Relaxed crystal structures

LaOs4As12 (Im-3), relaxed in r2SCAN:
{"group": "Im-3", "cell": {"a": 8.575}, "sites": [["La", "2a", 0, 0, 0], ["Os", "8c", 0.25, 0.25, 0.25], ["As", "24g", 0, 0.1493, 0.3489]]}

LaZn3As3 (P63/mmc), relaxed in r2SCAN:
{"group": "P6_3/mmc", "cell": {"a": 4.186, "c": 20.757}, "sites": [["La", "2a", 0, 0, 0], ["Zn", "4f", "1/3", "2/3", 0.1303], ["Zn", "2d", "1/3", "2/3", 0.75], ["As", "4f", "1/3", "2/3", 0.589], ["As", "2c", "1/3", "2/3", 0.25]]}

LaMg3As3 (R-3), relaxed in r2SCAN:
{"group": "R-3", "cell": {"a": 7.625, "c": 21.516}, "sites": [["La", "6c", 0, 0, 0.3333], ["As", "18f", 0.3516, 0.0041, 0.0857], ["Mg", "18f", 0.3567, 0.0162, 0.212]]}

NaLaMg7As6 (R3), relaxed in r2SCAN:
{"group": "R3", "cell": {"a": 7.523, "c": 21.265}, "sites": [["La", "3a", 0, 0, 0], ["Na", "3a", 0, 0, 0.3327], ["Mg", "3a", 0, 0, 0.6643], ["As", "9b", 0.3362, 0.0117, 0.083], ["As", "9b", -0.0135, -0.3421, -0.0835], ["Mg", "9b", 0.3268, 0.0045, 0.2113], ["Mg", "9b", -0.0125, -0.3413, -0.2123]]}

LaAs2 (P21/c), relaxed in r2SCAN:
{"group": "P2_1/c", "cell": {"a": 4.259, "b": 6.979, "c": 10.728, "beta": 106.58}, "sites": [["La", "4e", 0.412, 0.6859, 0.1396], ["As", "4e", 0.7856, 0.6229, 0.4511], ["As", "4e", 0.9661, 0.35, 0.1695]]}

KLaMg7As6 (R3), relaxed in r2SCAN:
{"group": "R3", "cell": {"a": 7.574, "c": 21.623}, "sites": [["La", "3a", 0, 0, 0], ["K", "3a", 0, 0, 0.3326], ["Mg", "3a", 0, 0, 0.6593], ["As", "9b", 0.333, 0.0147, 0.0843], ["As", "9b", -0.0196, -0.342, -0.0858], ["Mg", "9b", 0.3247, 0.0051, 0.2096], ["Mg", "9b", -0.0152, -0.3407, -0.2123]]}

KLaMg7As6 (P312), relaxed in r2SCAN:
{"group": "P312", "cell": {"a": 7.576, "c": 7.204}, "sites": [["K", "1a", 0, 0, 0], ["La", "1c", "1/3", "2/3", 0], ["Mg", "1e", "2/3", "1/3", 0], ["Mg", "6l", 0.3326, 0.003, 0.367], ["As", "6l", 0.3441, 0.0027, 0.7459]]}

KLaMg4As4 (C2/c), relaxed in r2SCAN:
{"group": "C2/c", "cell": {"a": 14.791, "b": 8.838, "c": 7.657, "beta": 89.79}, "sites": [["La", "4e", 0, 0.1308, 0.25], ["K", "4e", 0, 0.6236, 0.25], ["As", "8f", 0.1289, 0.1166, 0.5725], ["As", "8f", 0.1337, 0.6333, 0.5969], ["Mg", "8f", 0.316, 0.1178, 0.5714], ["Mg", "8f", 0.3141, 0.6323, 0.5938]]}

Na3LaMg6As6 (R-3), relaxed in r2SCAN:
{"group": "R-3", "cell": {"a": 7.699, "c": 21.649}, "sites": [["La", "3a", 0, 0, 0], ["Na", "6c", 0, 0, 0.3344], ["Na", "3b", 0, 0, 0.5], ["As", "18f", 0.3195, -0.0151, 0.0866], ["Mg", "18f", 0.3147, 0.0082, 0.2141]]}

LaCd3As3 (P63/mmc), relaxed in r2SCAN:
{"group": "P6_3/mmc", "cell": {"a": 4.444, "c": 21.697}, "sites": [["La", "2a", 0, 0, 0], ["Cd", "4f", "1/3", "2/3", 0.1268], ["Cd", "2d", "1/3", "2/3", 0.75], ["As", "4f", "1/3", "2/3", 0.579], ["As", "2c", "1/3", "2/3", 0.25]]}

RbLaMg7As6 (R3), relaxed in r2SCAN:
{"group": "R3", "cell": {"a": 7.609, "c": 21.886}, "sites": [["La", "3a", 0, 0, 0], ["Rb", "3a", 0, 0, 0.3318], ["Mg", "3a", 0, 0, 0.6532], ["As", "9b", 0.3304, 0.0159, 0.0847], ["As", "9b", -0.0235, -0.3418, -0.0876], ["Mg", "9b", 0.323, 0.0056, 0.208], ["Mg", "9b", -0.0171, -0.3402, -0.2128]]}

RbLaMg4As4 (C2/c), relaxed in r2SCAN:
{"group": "C2/c", "cell": {"a": 15, "b": 8.892, "c": 7.689, "beta": 89.86}, "sites": [["La", "4e", 0, 0.1303, 0.25], ["Rb", "4e", 0, 0.6236, 0.25], ["As", "8f", 0.1298, 0.1146, 0.5698], ["As", "8f", 0.1364, 0.6359, 0.5995], ["Mg", "8f", 0.3146, 0.1174, 0.5698], ["Mg", "8f", 0.3136, 0.6324, 0.5952]]}
